Relaxed structures from a DFT study of an O vacancy holding one H in amorphous In2O3

They can include metastable forms and reference structures, such as a clean host or a free molecule. Learned potentials proposed many of the starting structures, and made any amorphous part.

A periodic cell (HIn72O107, charge +1), relaxed in r2SCAN:
180
Lattice="13.4333 0 0 0 13.4333 0 0 0 13.4333" pbc="T T T"
In 13.094 8.044 0.044
O 11.964 0.376 0.156
In 9.906 6.693 0.225
In 2.022 10.788 0.182
In 7.547 1.149 0.34
O 6.806 3.062 0.264
In 9.752 10.066 0.258
O 1.066 3.999 0.397
O 5.551 7.378 0.397
O 3.945 4.689 0.728
In 12.55 4.794 0.841
O 2.988 12.446 0.911
In 12.617 11.872 0.961
O 11.159 8.423 1.068
O 0.497 9.634 1.117
O 5.99 13.375 1.297
In 2.731 2.906 1.404
In 7.953 4.402 1.358
O 1.107 1.428 1.479
In 7.268 8.317 1.474
O 3.434 9.647 1.53
O 6.085 10.115 1.455
In 10.553 1.187 1.634
O 12.052 2.887 1.683
O 8.422 6.53 1.803
In 7.497 11.792 1.784
O 0.099 6.54 1.935
O 10.905 5.453 1.984
O 8.628 0.285 2.139
In 4.879 6.205 2.073
In 1.928 8.276 2.056
O 8.656 9.919 2.061
O 11.014 11.61 2.328
O 9.202 3.02 2.391
O 0.387 12.145 2.64
In 2.117 13.258 2.635
O 6.355 4.885 2.652
O 3.58 1.481 2.765
O 2.999 6.637 2.825
In 11.598 7.238 2.792
In 4.716 10.476 3.054
In 13.424 2.185 3.215
O 1.822 3.58 3.203
In 5.305 0.397 3.324
O 6.333 7.642 3.345
O 11.72 0.864 3.381
O 6.452 2.124 3.391
In 1.216 5.57 3.475
In 10.182 10.055 3.499
In 10.73 3.913 3.578
O 6.366 11.883 3.601
O 3.665 12.213 3.771
In 8.367 1.591 3.933
O 10 7.962 3.984
O 1.365 8.804 3.997
In 12.266 12.403 4.04
In 8.167 6.725 4.056
O 12.732 3.91 4.305
O 1.27 0.946 4.467
In 6.071 3.936 4.486
In 3.011 2.38 4.627
O 12.527 7.009 4.592
O 11.918 10.453 4.667
O 9.578 5.255 4.8
O 4.702 9.401 4.832
O 9.97 2.456 4.978
O 9.072 10.761 5.046
O 4.142 4.087 5.138
In 13.047 8.921 5.262
O 4.59 0.978 5.417
O 1.473 5.633 5.449
O 7.913 0.257 5.476
O 6.795 5.721 5.5
In 2.771 8.824 5.474
In 7.318 11.73 5.466
In 5.873 7.8 5.627
O 7.215 2.905 5.918
In 10.818 6.664 5.863
In 3.708 12.382 5.907
O 8.004 7.997 5.992
O 12.326 13.18 6.099
In 0.201 4.158 6.307
O 2.561 10.705 6.382
In 10.902 1.488 6.494
O 1.989 2.809 6.454
In 3.207 5.287 6.544
O 3.854 7.316 6.517
In 0.671 0.828 6.575
In 8.479 4.294 6.646
In 6.421 1.087 6.694
In 9.332 9.553 6.723
O 5.603 12.137 6.724
O 11.245 8.491 6.824
O 0.915 8.579 6.798
O 12.263 5.576 7.01
O 12.726 2.405 7.125
O 2.506 0.043 7.233
O 7.84 10.969 7.399
O 9.544 5.923 7.486
O 9.907 3.046 7.819
In 3.232 1.856 7.859
O 1.489 5.283 7.93
O 6.015 8.218 7.899
H 13.368 10.907 7.948
In 0.345 6.985 8.012
O 10.36 0.162 8.06
In 7.741 6.999 8.114
O 5.232 2.124 8.152
In 1.76 10.179 8.203
In 12.094 12.286 8.197
O 10.604 10.76 8.284
In 6.004 10.716 8.399
O 7.567 0.649 8.528
In 11.034 4.739 8.517
O 4.072 5.204 8.535
O 7.327 4.864 8.576
In 4.112 7.793 8.717
O 8.984 8.555 8.699
O 0.184 0.328 8.775
O 4.113 9.982 8.949
In 8.965 12.018 8.86
In 11.021 8.678 9.023
O 1.957 8.171 9.092
In 5.571 4.017 9.305
In 9.329 1.597 9.358
O 2.099 2.649 9.402
O 12.227 7.025 9.399
O 12.844 4.152 9.511
In 13.05 2.141 9.618
In 2.278 4.799 9.758
O 5.496 12.333 9.769
In 6.105 0.896 10.002
O 7.681 10.704 10.043
O 1.755 11.208 9.968
O 7.635 6.97 10.42
O 12.153 12.279 10.447
O 10.348 4.989 10.498
O 11.13 1.703 10.61
In 3.775 11.352 10.626
O 4.988 2.495 10.708
O 8.39 2.887 10.721
In 8.206 4.983 10.733
O 3.916 7.135 10.734
O 9.025 13.111 10.659
In 0.869 12.88 10.799
In 8.364 8.892 10.874
In 12.447 5.557 11.029
O 10.54 9.278 10.994
O 1.134 5.998 11.115
In 2.011 8.113 11.222
In 2.826 1.992 11.283
O 6.079 4.96 11.324
O 3.048 13.322 11.304
In 12.31 10.458 11.4
O 0.677 1.495 11.472
O 3.142 4.136 11.562
In 5.798 7.025 11.642
O 0.031 8.804 11.571
In 7.037 11.87 11.627
O 6.254 9.045 11.699
In 10.717 13.319 11.864
In 10.164 3.186 11.967
O 6.437 0.444 12.068
O 3.069 9.777 12.072
O 5.074 11.489 12.394
O 12.141 3.691 12.464
In 5.12 3.584 12.632
O 0.433 11.725 12.605
O 9.024 4.893 12.923
O 11.936 6.388 12.879
O 11.149 11.314 12.913
In 2.282 5.448 12.952
O 8.686 8.347 13.028
O 9.566 1.468 13.142
O 3.775 1.954 13.223
In 4.88 9.532 13.24
In 4.471 13.355 13.201
In 13.278 2.039 13.333
O 8.29 11.617 13.268
O 1.85 7.429 13.375

A periodic cell (HIn72O107, charge +1), relaxed in HSE06:
180
Lattice="13.4333 0 0 0 13.4333 0 0 0 13.4333" pbc="T T T"
In 13.124 8.017 0.043
O 11.944 0.403 0.122
O 6.82 3.075 0.247
In 9.924 6.737 0.236
In 2.009 10.769 0.194
In 7.54 1.157 0.349
O 1.061 3.978 0.388
O 5.57 7.381 0.394
In 9.831 10.182 0.467
O 3.934 4.67 0.708
In 12.545 4.782 0.84
In 12.586 11.936 0.92
O 2.976 12.428 0.913
O 11.208 8.37 1.086
O 0.551 9.565 1.125
In 7.965 4.42 1.335
O 5.974 13.391 1.313
In 2.727 2.874 1.387
O 1.1 1.411 1.464
In 7.28 8.336 1.472
O 3.44 9.643 1.543
O 6.06 10.12 1.476
In 10.527 1.253 1.598
O 12.053 2.873 1.674
O 8.425 6.531 1.785
In 7.449 11.799 1.81
O 10.923 5.439 2.002
In 4.913 6.2 2.039
O 0.125 6.483 1.961
O 8.627 0.305 2.133
In 1.956 8.266 2.066
O 10.966 11.33 2.127
O 8.582 9.925 2.163
O 9.196 3.046 2.384
O 6.347 4.858 2.623
O 0.373 12.116 2.596
In 2.107 13.239 2.627
O 3.561 1.457 2.769
O 3.042 6.633 2.792
In 11.627 7.211 2.8
In 4.707 10.465 3.077
O 11.75 0.726 3.235
In 13.398 2.146 3.193
O 1.823 3.544 3.179
In 5.29 0.401 3.342
O 6.348 7.615 3.323
O 6.439 2.116 3.413
In 1.321 5.537 3.425
In 10.709 3.923 3.596
In 10.143 10.024 3.567
O 6.343 11.896 3.629
O 3.639 12.193 3.79
In 8.356 1.587 3.915
O 10.001 7.941 3.966
O 1.387 8.784 4.016
In 8.171 6.737 4.05
In 12.342 12.387 4.064
O 12.694 3.82 4.313
O 1.237 0.924 4.445
In 6.059 3.941 4.467
In 2.994 2.369 4.618
O 12.493 7.034 4.62
O 11.934 10.464 4.628
O 9.57 5.254 4.824
O 4.695 9.344 4.816
O 10.035 2.339 4.88
O 4.134 4.071 5.139
O 9.073 10.797 5.1
In 13.05 8.923 5.239
O 4.579 0.981 5.417
O 1.471 5.582 5.402
O 7.86 0.29 5.474
O 6.793 5.718 5.474
In 2.774 8.826 5.499
In 7.315 11.768 5.49
In 5.873 7.768 5.642
O 7.231 2.944 5.901
In 10.795 6.676 5.877
In 3.698 12.387 5.915
O 7.995 8.009 5.972
O 12.343 13.184 6.088
In 0.168 4.163 6.268
O 1.965 2.793 6.434
O 2.61 10.68 6.441
In 10.894 1.51 6.5
In 3.187 5.279 6.538
O 3.812 7.304 6.529
In 0.659 0.854 6.572
In 6.415 1.156 6.696
In 8.409 4.366 6.68
In 9.273 9.556 6.75
O 5.588 12.133 6.715
O 11.187 8.512 6.809
O 0.87 8.592 6.806
O 12.238 5.57 7.007
O 12.71 2.416 7.109
O 2.492 0.068 7.201
O 7.833 11.019 7.442
O 9.525 5.944 7.512
In 3.225 1.869 7.836
O 9.879 3.065 7.784
O 1.464 5.29 7.904
O 5.999 8.089 7.861
H 13.352 10.914 7.938
O 10.356 0.18 8.047
In 0.35 6.99 8.014
O 5.207 2.146 8.149
In 7.746 7.018 8.185
In 1.692 10.194 8.204
In 12.09 12.317 8.199
O 10.621 10.779 8.284
In 6.009 10.842 8.429
O 7.547 0.723 8.532
In 11.025 4.718 8.503
O 4.019 5.109 8.521
O 7.302 4.89 8.608
In 4.112 7.848 8.713
O 8.96 8.594 8.707
O 0.171 0.342 8.764
In 9.007 11.994 8.904
In 11.004 8.665 8.981
O 4.221 9.99 9.008
O 1.969 8.217 9.091
In 9.326 1.612 9.341
In 5.552 4.026 9.32
O 2.1 2.618 9.398
O 12.249 7.052 9.386
O 12.829 4.136 9.517
In 13.052 2.133 9.635
In 2.241 4.757 9.727
O 5.49 12.381 9.8
O 1.8 11.246 9.941
In 6.135 0.912 10.033
O 7.71 10.729 10.111
O 12.191 12.261 10.434
O 10.357 5.002 10.476
O 7.683 6.999 10.48
O 11.131 1.709 10.592
In 3.786 11.356 10.643
O 9.048 13.147 10.637
O 5.013 2.5 10.718
O 8.425 2.919 10.709
O 3.949 7.172 10.708
In 8.213 5 10.762
In 0.872 12.865 10.814
O 10.577 9.247 10.931
In 12.442 5.571 11.006
In 8.412 8.925 10.959
O 1.138 5.986 11.075
In 2.028 8.104 11.224
In 2.84 1.978 11.274
O 6.077 4.982 11.33
O 3.045 13.318 11.332
In 12.285 10.435 11.393
O 0.682 1.479 11.47
O 3.128 4.115 11.535
In 5.809 7.05 11.639
O 0.063 8.829 11.599
In 7.046 11.863 11.691
O 6.3 9.048 11.773
In 10.734 13.332 11.83
In 10.174 3.196 11.952
O 6.458 0.433 12.086
O 3.073 9.777 12.088
O 5.075 11.493 12.405
O 12.136 3.68 12.468
In 5.123 3.59 12.632
O 0.43 11.713 12.623
O 11.122 11.353 12.833
O 9.049 4.931 12.916
In 2.271 5.41 12.924
O 11.96 6.372 12.872
O 9.551 1.497 13.13
O 8.778 8.457 13.099
O 3.785 1.947 13.215
In 4.46 13.346 13.22
In 13.281 2.042 13.321
In 4.88 9.541 13.258
O 8.285 11.638 13.335
O 1.861 7.379 13.353

A periodic cell (HIn72O107, net moment 1 μB), relaxed in r2SCAN:
180
Lattice="13.4333 0 0 0 13.4333 0 0 0 13.4333" pbc="T T T"
In 13.11 8.077 0.103
In 2.043 10.818 0.139
O 11.98 0.43 0.17
In 9.918 6.724 0.232
In 7.568 1.166 0.316
O 6.846 3.084 0.322
O 1.095 4.008 0.349
O 5.584 7.418 0.349
In 9.825 10.101 0.273
O 4.006 4.67 0.73
In 12.57 4.824 0.853
In 12.646 11.875 0.891
O 2.998 12.486 0.87
O 11.186 8.464 1.114
O 0.578 9.671 1.13
O 6.008 13.429 1.308
In 8.045 4.437 1.388
In 7.308 8.383 1.422
O 6.115 10.179 1.392
O 1.112 1.472 1.511
In 2.704 2.99 1.46
O 3.475 9.697 1.474
In 10.572 1.308 1.612
O 10.835 5.495 1.841
O 0.099 6.571 1.802
O 8.424 6.599 1.832
In 7.535 11.818 1.774
O 12.095 3.006 1.877
In 4.986 6.234 2.041
In 2.052 8.258 1.976
O 8.649 0.321 2.119
O 8.697 9.954 2.082
O 11.06 11.518 2.257
O 9.3 3.051 2.425
O 0.385 12.23 2.575
In 2.149 13.293 2.601
O 6.458 4.937 2.695
O 3.081 6.549 2.681
O 3.598 1.565 2.792
In 11.686 7.198 2.792
In 4.747 10.474 3.021
In 13.41 2.13 3.301
O 1.649 3.665 3.258
O 6.306 7.77 3.253
In 5.325 0.438 3.353
O 11.598 0.848 3.39
O 6.457 2.18 3.514
In 1.212 5.82 3.541
In 10.261 10.019 3.509
In 10.842 4.061 3.648
O 6.375 11.879 3.567
O 3.688 12.238 3.715
In 8.405 1.612 3.871
O 1.203 8.089 3.875
In 12.256 12.42 3.966
In 8.063 6.78 4.061
O 10.196 7.955 4.069
O 12.241 5.82 4.233
O 1.333 0.89 4.468
In 6.051 4.039 4.534
In 2.968 2.419 4.632
O 12.062 10.466 4.607
O 4.38 9.279 4.668
O 9.427 5.3 4.758
O 12.427 3.127 4.9
O 9.12 10.777 5.032
O 9.742 2.624 5.128
O 4.107 4.079 5.171
O 7.802 0.298 5.409
O 6.523 5.921 5.446
In 2.419 8.745 5.375
In 7.325 11.736 5.43
O 4.606 0.923 5.467
O 1.458 5.534 5.502
In 5.693 7.887 5.581
In 10.91 6.639 5.762
O 7.892 8.079 5.901
In 3.673 12.305 5.852
O 7.059 3.146 6.119
O 12.369 13.262 6.059
In 11.13 1.714 6.349
O 2.354 10.686 6.262
In 0.214 4.102 6.4
O 2 2.717 6.491
In 12.561 10.02 6.501
In 0.744 0.793 6.597
In 8.73 4.17 6.551
In 3.217 5.32 6.569
O 3.682 7.397 6.552
O 5.504 11.706 6.552
In 6.441 1.247 6.652
In 9.219 9.529 6.72
O 11.146 8.477 6.844
O 0.709 8.679 6.846
O 12.322 5.631 7.008
O 2.556 13.387 7.263
O 12.865 2.361 7.422
O 9.57 5.952 7.394
O 7.842 11.027 7.374
O 10.349 0.322 7.945
In 3.265 1.778 7.88
O 10.096 3.152 7.853
O 5.999 8.228 7.875
O 1.501 5.292 7.966
In 0.33 6.997 8.043
In 7.732 6.965 8.031
O 10.618 10.882 8.078
O 5.241 2.13 8.187
In 1.979 10.087 8.209
In 12.012 12.501 8.257
In 6.006 10.644 8.364
O 7.593 0.69 8.47
O 7.371 4.89 8.613
In 11.089 4.926 8.584
O 4.105 5.266 8.554
In 4.126 7.7 8.721
O 8.987 8.55 8.663
O 0.259 0.267 8.807
In 8.936 12.136 8.76
O 4.087 9.943 8.941
O 1.967 8.107 9.092
In 11.034 8.684 9.098
In 9.388 1.683 9.296
In 5.603 4.038 9.307
H 12.656 9.696 9.286
O 2.152 2.635 9.405
O 12.141 6.902 9.395
In 13.078 2.16 9.612
O 12.895 4.189 9.59
O 5.479 12.357 9.652
In 2.27 4.788 9.781
O 1.748 11.216 9.874
In 6.141 0.905 9.973
O 7.693 10.743 9.984
O 7.637 7.001 10.409
O 12.126 12.332 10.434
O 11.156 1.72 10.605
O 10.35 4.99 10.552
In 3.795 11.398 10.583
O 9.046 13.139 10.607
O 5.033 2.501 10.725
O 8.394 2.891 10.688
In 8.209 5.009 10.726
O 3.941 7.161 10.762
In 0.891 12.887 10.777
In 8.346 8.921 10.866
O 10.448 9.296 11.037
In 12.493 5.561 11.092
O 1.173 6.018 11.147
In 2.03 8.124 11.237
In 12.324 10.419 11.245
In 2.859 2.009 11.301
O 6.095 4.968 11.339
O 3.059 13.329 11.272
O 0.707 1.511 11.469
O 3.178 4.15 11.558
In 5.83 7.041 11.638
O 6.269 9.085 11.65
In 7.104 11.889 11.601
O 0.072 8.808 11.654
In 10.164 3.212 11.945
In 10.73 13.335 11.852
O 6.473 0.454 12.043
O 3.096 9.832 12.017
O 5.118 11.535 12.339
O 12.125 3.663 12.545
O 0.465 11.745 12.546
In 5.163 3.575 12.653
O 11.21 11.317 12.831
O 9.002 4.923 12.916
O 11.94 6.433 12.867
In 2.352 5.47 12.966
O 9.581 1.498 13.124
O 8.693 8.394 13.06
O 3.774 1.966 13.249
In 4.909 9.576 13.188
In 4.508 13.381 13.194
In 13.334 2.058 13.33
O 8.348 11.666 13.259
O 1.956 7.456 13.359

A periodic cell (HIn72O107, net moment 1 μB), relaxed in HSE06:
180
Lattice="13.4333 0 0 0 13.4333 0 0 0 13.4333" pbc="T T T"
O 11.972 0.456 0.145
In 13.137 8.059 0.116
In 2.041 10.813 0.15
In 9.935 6.741 0.25
In 7.571 1.169 0.308
O 6.861 3.083 0.306
O 1.095 3.994 0.331
O 5.604 7.426 0.345
In 9.881 10.158 0.412
O 3.998 4.651 0.694
In 12.575 4.818 0.849
In 12.635 11.937 0.862
O 3.002 12.477 0.876
O 11.225 8.436 1.13
O 0.641 9.616 1.138
O 6.007 0.015 1.308
In 2.707 2.972 1.433
In 8.052 4.442 1.376
In 7.33 8.4 1.414
O 6.118 10.193 1.408
O 1.109 1.469 1.489
O 3.502 9.699 1.478
In 10.563 1.357 1.596
O 10.849 5.497 1.834
O 0.108 6.528 1.835
O 8.425 6.59 1.825
In 7.515 11.834 1.796
O 12.089 3.017 1.881
In 5.026 6.24 2.013
In 2.102 8.246 1.96
O 8.649 0.345 2.124
O 8.676 9.974 2.147
O 11.068 11.41 2.202
O 9.299 3.071 2.438
O 0.38 12.225 2.546
O 3.122 6.532 2.631
In 2.146 13.289 2.595
O 6.435 4.895 2.659
O 3.591 1.558 2.792
In 11.694 7.179 2.804
In 4.756 10.471 3.038
O 1.672 3.654 3.222
O 6.327 7.761 3.205
O 11.621 0.805 3.314
In 13.404 2.125 3.275
In 5.315 0.446 3.363
In 1.297 5.809 3.504
O 6.452 2.174 3.556
In 10.842 4.082 3.648
In 10.24 10.02 3.571
O 6.368 11.906 3.582
O 3.677 12.23 3.721
In 8.399 1.616 3.868
O 1.282 8.062 3.867
In 12.274 12.414 3.948
In 8.047 6.792 4.056
O 10.207 7.961 4.067
O 12.174 5.817 4.266
O 1.318 0.895 4.436
In 6.033 4.052 4.522
In 2.944 2.43 4.611
O 12.035 10.504 4.639
O 4.397 9.24 4.653
O 9.401 5.303 4.754
O 12.423 3.115 4.868
O 9.749 2.602 5.128
O 9.088 10.78 5.074
O 4.105 4.051 5.206
O 7.785 0.324 5.427
O 6.483 5.94 5.378
In 2.435 8.748 5.384
O 4.616 0.914 5.481
O 1.462 5.479 5.456
In 7.314 11.769 5.453
In 5.692 7.879 5.611
In 10.879 6.646 5.772
O 7.879 8.075 5.895
In 3.672 12.306 5.85
O 12.36 13.289 6.036
O 7.058 3.201 6.124
O 2.392 10.661 6.287
In 11.122 1.704 6.366
In 0.177 4.113 6.359
O 1.973 2.704 6.464
In 8.765 4.157 6.517
In 12.539 10.017 6.521
O 5.483 11.637 6.516
In 0.724 0.81 6.576
In 3.195 5.317 6.567
O 3.658 7.385 6.56
In 6.445 1.312 6.653
In 9.167 9.53 6.748
O 11.109 8.491 6.84
O 0.693 8.684 6.852
O 12.302 5.632 7.014
O 2.532 13.404 7.214
O 12.853 2.377 7.407
O 9.55 5.932 7.399
O 7.817 11.054 7.409
In 3.264 1.78 7.829
O 10.089 3.151 7.852
O 1.475 5.303 7.939
O 5.985 8.151 7.868
O 10.35 0.326 7.957
In 0.325 7.008 8.047
In 7.729 6.95 8.079
O 10.595 10.898 8.095
O 5.221 2.143 8.186
In 1.994 10.078 8.22
In 12.003 12.499 8.262
In 5.979 10.7 8.371
O 7.582 0.722 8.486
In 11.089 4.914 8.585
O 4.06 5.243 8.559
O 7.33 4.918 8.677
In 4.119 7.69 8.725
O 8.964 8.547 8.666
O 0.235 0.267 8.797
In 8.939 12.128 8.789
O 4.11 9.931 8.958
O 1.968 8.118 9.102
In 11.014 8.664 9.08
In 9.383 1.683 9.302
In 5.567 4.055 9.331
H 12.64 9.682 9.265
O 2.171 2.606 9.379
O 12.144 6.904 9.387
In 13.068 2.149 9.598
O 12.897 4.176 9.606
O 5.417 12.384 9.611
In 2.212 4.745 9.748
O 1.775 11.242 9.852
In 6.123 0.892 9.969
O 7.68 10.764 10.028
O 12.147 12.308 10.437
O 10.358 4.998 10.543
O 7.669 7.016 10.474
O 11.161 1.718 10.596
In 3.792 11.402 10.594
O 9.073 13.142 10.61
O 5.055 2.499 10.729
O 8.437 2.912 10.695
In 8.206 5.013 10.751
O 3.968 7.202 10.764
In 0.886 12.875 10.777
In 8.361 8.942 10.919
O 10.452 9.279 10.995
In 12.49 5.572 11.082
O 1.174 6.011 11.117
In 2.039 8.12 11.248
In 12.292 10.392 11.243
In 2.871 1.995 11.276
O 3.054 13.325 11.288
O 0.712 1.502 11.447
O 6.085 4.98 11.359
O 3.155 4.127 11.515
In 5.839 7.056 11.649
O 0.091 8.832 11.682
O 6.309 9.088 11.713
In 7.134 11.887 11.659
In 10.753 13.344 11.832
In 10.177 3.221 11.939
O 6.493 0.44 12.033
O 3.102 9.837 12.035
O 5.129 11.545 12.33
O 12.122 3.653 12.553
O 0.477 11.758 12.568
In 5.169 3.567 12.652
O 11.206 11.322 12.815
O 9.022 4.941 12.919
In 2.35 5.436 12.929
O 11.966 6.427 12.867
O 9.579 1.516 13.126
O 8.762 8.456 13.116
O 3.782 1.956 13.229
In 4.921 9.597 13.202
In 4.504 13.374 13.202
In 13.348 2.062 13.302
O 1.957 7.41 13.346
O 8.359 11.68 13.313

A periodic cell (HIn72O107, charge -1), relaxed in r2SCAN:
180
Lattice="13.4333 0 0 0 13.4333 0 0 0 13.4333" pbc="T T T"
O 12.018 0.309 0.136
In 13.098 7.999 0.127
In 2.037 10.757 0.117
In 9.888 6.604 0.208
In 7.587 1.078 0.263
O 6.75 2.929 0.375
O 1.083 3.987 0.382
O 5.466 7.417 0.412
O 3.946 4.66 0.771
In 12.557 4.746 0.825
In 12.638 11.769 0.939
O 2.965 12.443 0.865
O 11.131 8.38 1.043
O 0.503 9.657 1.144
O 5.998 13.355 1.288
In 2.754 2.907 1.385
In 7.911 4.332 1.357
In 7.267 8.259 1.427
O 1.136 1.424 1.475
O 3.432 9.688 1.519
O 6.089 10.078 1.462
In 10.601 1.045 1.589
O 12.072 2.811 1.62
In 7.505 11.718 1.701
O 8.409 6.468 1.812
O 0.083 6.525 1.914
O 8.714 9.885 1.886
O 10.905 5.383 1.967
O 8.634 0.19 2.079
In 4.892 6.159 2.074
In 1.966 8.305 2.074
O 10.998 11.778 2.321
O 9.211 2.921 2.377
O 0.34 12.231 2.63
In 2.129 13.246 2.609
O 3.605 1.488 2.728
O 6.355 4.826 2.699
O 3.011 6.644 2.828
In 11.544 7.184 2.768
In 4.72 10.477 3.061
In 13.409 2.169 3.192
O 1.77 3.575 3.18
In 5.323 0.407 3.296
O 6.324 7.624 3.337
In 10.191 10.065 3.347
In 1.249 5.586 3.444
O 11.559 0.974 3.494
In 10.679 3.857 3.543
O 6.541 2.098 3.646
O 6.393 11.879 3.558
In 8.47 1.441 3.83
O 3.654 12.2 3.768
O 9.982 7.975 3.932
In 8.166 6.723 4.042
O 1.379 8.799 4.013
In 12.215 12.441 4.021
O 12.64 3.862 4.264
O 1.261 0.953 4.438
O 12.508 6.966 4.545
O 11.941 10.412 4.483
In 2.992 2.369 4.601
In 6.071 3.922 4.589
O 9.594 5.258 4.737
O 4.675 9.396 4.836
O 9.102 10.722 4.949
O 4.082 4.147 4.953
O 9.714 2.586 5.147
In 12.997 8.885 5.215
O 4.585 0.96 5.314
O 1.376 5.646 5.438
In 7.368 11.7 5.393
O 7.996 0.244 5.477
O 6.83 5.698 5.504
In 2.733 8.894 5.546
In 5.859 7.792 5.609
In 10.829 6.651 5.848
In 3.677 12.44 5.931
O 8.014 7.998 5.951
O 12.278 13.197 6.034
In 0.101 4.157 6.217
O 1.929 2.936 6.378
In 10.875 1.481 6.488
O 6.821 3.053 6.499
In 8.629 4.125 6.523
In 3.133 5.257 6.457
O 3.805 7.293 6.507
O 2.588 10.747 6.498
In 0.636 0.822 6.558
In 6.389 0.922 6.652
In 9.376 9.541 6.673
O 5.637 12.164 6.653
O 11.262 8.483 6.769
O 0.839 8.616 6.786
O 12.703 2.397 7.018
O 12.284 5.595 7.023
O 2.514 0.225 7.175
O 7.872 10.968 7.322
O 9.53 5.86 7.388
O 5.999 8.133 7.81
In 3.112 2.107 7.901
O 9.958 3.043 7.872
O 1.694 5.548 8.05
In 7.759 6.951 8.041
O 10.415 0.163 8.068
In 0.325 7.046 8.091
In 1.216 10.442 8.08
In 12.168 12.216 8.144
O 5.091 1.612 8.166
O 4.006 4.305 8.158
O 10.556 10.789 8.172
In 6.086 10.763 8.369
O 7.61 0.634 8.526
In 5.869 3.583 8.558
O 7.431 4.845 8.639
In 10.996 4.842 8.573
In 4.005 8.023 8.602
O 9.059 8.49 8.654
O 0.193 0.394 8.773
In 8.989 12.051 8.808
O 4.3 10.027 9.004
O 1.881 8.388 9.092
In 11.076 8.753 9.069
In 9.366 1.578 9.381
O 12.125 6.913 9.403
O 1.984 2.766 9.494
O 12.781 4.158 9.478
H 12.648 9.641 9.454
In 13.089 2.18 9.665
In 2.59 4.928 9.78
O 5.575 12.308 9.801
O 1.791 11.274 9.904
In 6.099 0.88 10.007
O 7.709 10.667 9.965
O 7.538 6.936 10.292
O 3.885 6.889 10.419
O 12.164 12.287 10.432
O 11.158 1.686 10.636
O 5.168 2.664 10.55
O 10.28 4.991 10.559
In 3.782 11.348 10.578
O 9.044 13.077 10.651
O 8.396 2.833 10.758
In 8.12 4.934 10.762
In 8.291 8.812 10.772
In 0.874 12.89 10.779
In 12.491 5.517 11.045
O 1.185 5.987 11.129
O 10.356 9.296 11.147
In 1.948 8.09 11.18
In 2.862 2.026 11.252
In 12.328 10.399 11.299
O 3.13 13.36 11.261
O 0.722 1.468 11.5
In 7.006 11.824 11.545
O 3.243 4.163 11.606
In 5.723 7.011 11.554
O 6.181 9.013 11.625
O 0.019 8.748 11.697
In 10.763 13.267 11.83
O 6.335 5.115 11.893
In 10.185 3.166 11.965
O 3.08 9.704 12.016
O 6.421 0.407 12.057
O 12.186 3.66 12.429
O 5.052 11.454 12.39
In 5.189 3.561 12.572
O 0.46 11.69 12.559
O 11.94 6.342 12.888
O 11.197 11.245 12.895
O 9.086 4.755 13.014
In 2.308 5.448 12.987
O 8.571 8.171 12.995
O 9.607 1.394 13.126
O 3.809 1.956 13.174
In 4.875 9.503 13.24
O 8.262 11.538 13.165
In 4.472 13.344 13.175
In 13.299 1.997 13.326
O 1.901 7.434 13.404
In 9.716 9.925 13.386
